Relaxed point defects in Hg4BeSe5 (I-4)

Each is one defect in a periodic cell, named by the atoms that it adds and removes. Nearby atoms may have rearranged, and its site needn't be the most stable one. Unless it was free, the lattice is the bulk crystal's, which may come from another functional.

Be in place of one Se atom (Be6Hg20Se24, charge +4), relaxed in r2SCAN+rVV10:
50
Lattice="0 9.3377 -5.9586 9.3377 0 -5.9586 -4.6689 -4.6689 -8.9379" pbc="T T T"
Hg 1.854 4.89 -17.981
Hg 3.905 1.717 -17.936
Se 5.422 3.072 -16.273
Se -0.045 4.75 -16.33
Hg 2.374 -1.168 -15.127
Hg 0.87 2.679 -14.971
Be 4.667 4.651 -14.906
Se 6.338 5.571 -13.843
Se 2.956 3.915 -13.743
Se -0.736 1.752 -13.153
Se 0.947 -1.746 -13.045
Hg 7.183 3.859 -12.08
Be 0.073 0.059 -11.995
Hg -1.975 3.837 -12.004
Hg 2.043 5.604 -11.889
Hg 5.722 7.249 -11.899
Hg 5.843 -2.197 -11.779
Hg 3.482 2.336 -11.762
Be 2.329 -1.312 -11.422
Se -1.665 -0.71 -10.797
Se 7.873 8.372 -10.765
Se 1.819 0.662 -10.621
Se 0.05 4.607 -10.474
Se 3.669 -2.747 -10.409
Se 5.506 3.001 -10.255
Se 3.943 6.347 -10.227
Hg -2.324 1.307 -9.286
Be -4.614 -4.585 -9.017
Hg -0.906 -2.429 -9.004
Hg 6.771 1.013 -9.012
Be 4.773 4.691 -8.999
Hg -0.766 6.643 -9.016
Hg 2.78 8.364 -8.967
Hg 0.909 3.068 -8.555
Hg 2.926 -0.888 -8.414
Se -2.915 -3.775 -7.79
Se 6.409 5.504 -7.712
Se 3.127 4.038 -7.599
Se 4.973 0.103 -7.298
Se 8.65 1.774 -7.265
Se 0.845 7.741 -7.279
Se 0.812 -1.696 -7.187
Se -0.83 1.704 -7.211
Hg 3.414 1.904 -6.184
Be 0.028 0.002 -6.005
Hg 2.007 5.813 -5.873
Se -1.646 -0.758 -4.728
Se 1.661 0.761 -4.681
Se -0.008 4.582 -4.715
Hg 0.954 2.78 -3.109

Be in place of one Se atom (Be6Hg20Se24, charge -2), loosely relaxed in r2SCAN+rVV10:
50
Lattice="0 9.3377 -5.9586 9.3377 0 -5.9586 -4.6689 -4.6689 -8.9379" pbc="T T T"
Hg 3.932 1.832 -17.881
Se 1.765 0.882 -16.552
Se -0.005 4.72 -16.388
Se 5.569 2.974 -16.179
Hg 2.715 -1.181 -15.071
Be 4.704 4.697 -14.964
Hg 1.016 2.793 -14.854
Be -4.602 4.626 -14.861
Se 3.116 3.827 -13.67
Se 6.418 5.233 -13.594
Se -2.939 5.446 -13.605
Se 4.585 -0.025 -13.536
Se 0.774 -1.757 -13.271
Se -0.736 1.658 -13.174
Hg 5.715 7.365 -12.089
Hg 5.698 -1.815 -11.958
Be -0.066 -0.128 -11.953
Hg 2.024 -3.762 -11.938
Hg 2.146 5.478 -11.918
Hg -1.817 3.884 -11.817
Hg 4.161 1.915 -11.655
Hg 6.107 4.276 -10.964
Se 1.669 0.593 -10.821
Se -1.782 -0.742 -10.681
Se 7.727 8.462 -10.639
Se 3.96 -2.983 -10.292
Se 0.188 4.617 -10.32
Se 3.87 6.64 -10.218
Be 4.793 2.817 -9.655
Hg 6.622 1.479 -9.45
Hg -0.976 -2.601 -8.973
Hg 0.835 2.321 -9.049
Be 4.773 5.089 -8.973
Hg 2.652 -0.99 -8.938
Hg -1.058 6.607 -8.925
Hg 2.6 8.641 -8.941
Hg -2.602 1.003 -8.708
Se 3.382 3.574 -8.164
Se 4.808 -0.129 -7.689
Se 8.576 1.464 -7.289
Se 0.818 -1.766 -7.213
Se 0.823 7.631 -7.244
Se -0.758 1.794 -7.061
Hg 3.898 1.735 -6.119
Be 0.036 -0.029 -6.05
Hg 1.769 5.827 -5.533
Se 1.68 0.918 -4.804
Se -1.58 -0.794 -4.681
Se -0.282 4.5 -4.678
Hg 0.825 2.776 -2.985

Be in place of one Se atom (Be6Hg20Se24, charge -4), relaxed in r2SCAN+rVV10:
50
Lattice="0 9.3377 -5.9586 9.3377 0 -5.9586 -4.6689 -4.6689 -8.9379" pbc="T T T"
Hg 3.752 2.117 -17.784
Se 0.017 4.715 -16.364
Se 5.475 2.884 -15.968
Se 3.765 6.145 -16.014
Hg 3.042 0.045 -14.877
Be 4.575 4.554 -14.771
Hg 1.092 2.864 -14.737
Se -2.997 5.273 -13.606
Se 6.346 5.459 -13.611
Se 1.006 -1.582 -13.446
Be 4.695 -0.046 -13.393
Se 3.099 3.742 -13.318
Se -0.753 1.676 -13.181
Hg 4.842 -1.951 -12.266
Be 0.153 -0.076 -12.058
Hg 1.833 5.688 -12.14
Hg 1.903 -3.585 -11.994
Hg 4.693 1.562 -11.861
Hg 7.404 3.725 -11.878
Hg 5.597 7.401 -11.916
Hg -2.05 3.635 -11.748
Se -1.511 -0.874 -10.878
Se 1.797 0.821 -10.82
Se 7.669 8.573 -10.69
Se 0.022 4.636 -10.426
Se 3.726 6.402 -10.314
Se 5.633 3.168 -9.944
Hg 2.603 -0.987 -9.121
Hg -1.052 6.708 -9.125
Hg 0.902 2.499 -9.004
Be 4.552 4.822 -8.977
Hg -1.147 -2.684 -8.93
Hg 2.676 8.418 -8.857
Hg -2.881 0.131 -8.777
Hg 6.823 0.914 -8.816
Se 6.133 5.801 -7.81
Se 2.939 3.873 -7.717
Se 4.623 -0.027 -7.55
Se 0.691 -1.557 -7.28
Se 0.733 7.54 -7.275
Se -0.81 1.68 -7.21
Se 8.571 1.738 -7.054
Be 0.059 9.275 -6.051
Hg 3.83 1.985 -5.98
Be -0.021 0.094 -5.874
Hg 2.002 5.544 -5.892
Se -1.789 -0.73 -4.793
Se 1.73 0.815 -4.695
Se 0.01 4.709 -4.362
Hg 0.912 2.628 -2.887

Be in place of one Se atom (Be6Hg20Se24, charge -1, atomic moments summing to 0.6 μB), loosely relaxed in r2SCAN+rVV10:
50
Lattice="0 9.3377 -5.9586 9.3377 0 -5.9586 -4.6689 -4.6689 -8.9379" pbc="T T T"
Hg 3.928 1.89 -17.884
Se 1.765 0.939 -16.542
Se 0.041 4.698 -16.343
Se 5.555 2.987 -16.151
Hg 2.684 -1.117 -15.081
Be 4.712 4.674 -14.881
Hg 1.098 2.814 -14.779
Se -2.972 5.445 -13.699
Se 4.643 -0.091 -13.572
Se 3.18 3.768 -13.526
Se 6.431 5.231 -13.541
Se 0.792 -1.72 -13.256
Se -0.74 1.675 -13.181
Hg 5.762 7.385 -12.108
Hg 5.67 -1.947 -11.974
Be -0.051 -0.094 -11.952
Hg 2.006 -3.756 -11.933
Hg -1.898 3.861 -11.871
Hg 2.141 5.538 -11.903
Hg 4.24 1.734 -11.658
Hg 6.223 4.229 -10.889
Se 1.675 0.675 -10.805
Se -1.76 -0.751 -10.686
Se 7.728 8.511 -10.651
Se 0.136 4.637 -10.389
Se 3.938 -3.025 -10.238
Se 3.921 6.639 -10.237
Be 4.772 2.831 -9.66
Hg 6.419 1.123 -9.575
Hg -0.945 -2.605 -8.977
Hg 2.649 -0.98 -8.983
Hg 0.769 2.399 -9.048
Be 4.794 5.093 -8.962
Hg -1.003 6.54 -8.871
Hg 2.68 8.625 -8.941
Hg -2.557 1.007 -8.752
Se 3.386 3.581 -8.204
Se 4.751 -0.077 -7.623
Se 8.415 1.511 -7.405
Se 0.81 7.688 -7.278
Se 0.836 -1.754 -7.216
Se -0.764 1.801 -7.048
Be 0.059 -0.012 -6.056
Hg 3.854 1.826 -6.062
Hg 1.74 5.954 -5.522
Se 1.686 0.902 -4.77
Se -1.55 -0.901 -4.727
Se -0.242 4.552 -4.659
Hg 0.825 2.774 -2.968
Be -0.016 0.017 -0.052

Be in place of one Se atom (Be6Hg20Se24, charge -3, atomic moments summing to 0.7 μB), loosely relaxed in r2SCAN+rVV10:
50
Lattice="0 9.3377 -5.9586 9.3377 0 -5.9586 -4.6689 -4.6689 -8.9379" pbc="T T T"
Hg 3.783 2.082 -17.853
Se 0.072 4.69 -16.401
Se 3.938 6.301 -16.179
Se 5.505 2.908 -16.07
Hg 3.005 -0.185 -14.859
Hg 1.072 2.73 -14.867
Be 4.626 4.613 -14.913
Se 6.353 5.423 -13.639
Se -3.079 5.524 -13.554
Se 3.112 3.741 -13.529
Se 0.949 -1.582 -13.372
Be 4.696 0.006 -13.45
Se -0.742 1.716 -13.172
Hg 1.959 5.551 -12.069
Hg 1.996 -3.551 -11.965
Be 0.07 -0.056 -12.018
Hg 5.639 7.378 -11.961
Hg 5.555 -1.427 -11.923
Hg 7.313 3.61 -11.905
Hg -2.102 3.755 -11.895
Hg 3.909 1.353 -11.83
Se -1.582 -0.927 -10.868
Se 7.656 8.587 -10.686
Se 1.553 0.766 -10.565
Se 0.001 4.648 -10.469
Se 3.795 6.377 -10.3
Se 5.384 3.017 -10.178
Be -4.645 -4.634 -8.963
Hg -1.078 -2.744 -8.954
Hg 2.607 -1.101 -8.986
Be 4.572 4.729 -9.017
Hg -2.925 0.253 -8.864
Hg 0.813 2.698 -8.863
Hg -0.883 6.582 -8.898
Hg 2.73 8.432 -8.922
Hg 6.701 1.09 -8.839
Se 6.225 5.613 -7.865
Se 2.958 3.89 -7.698
Se 4.622 -0.019 -7.524
Se 0.702 -1.695 -7.209
Se -0.872 1.592 -7.216
Se 0.843 7.658 -7.182
Se 8.529 1.767 -7.102
Hg 3.83 1.991 -5.972
Be 0.03 0.039 -5.905
Hg 2.02 5.576 -5.875
Se 1.742 0.815 -4.724
Se -1.533 -0.744 -4.531
Se -0.037 4.678 -4.468
Hg 0.865 2.639 -2.954
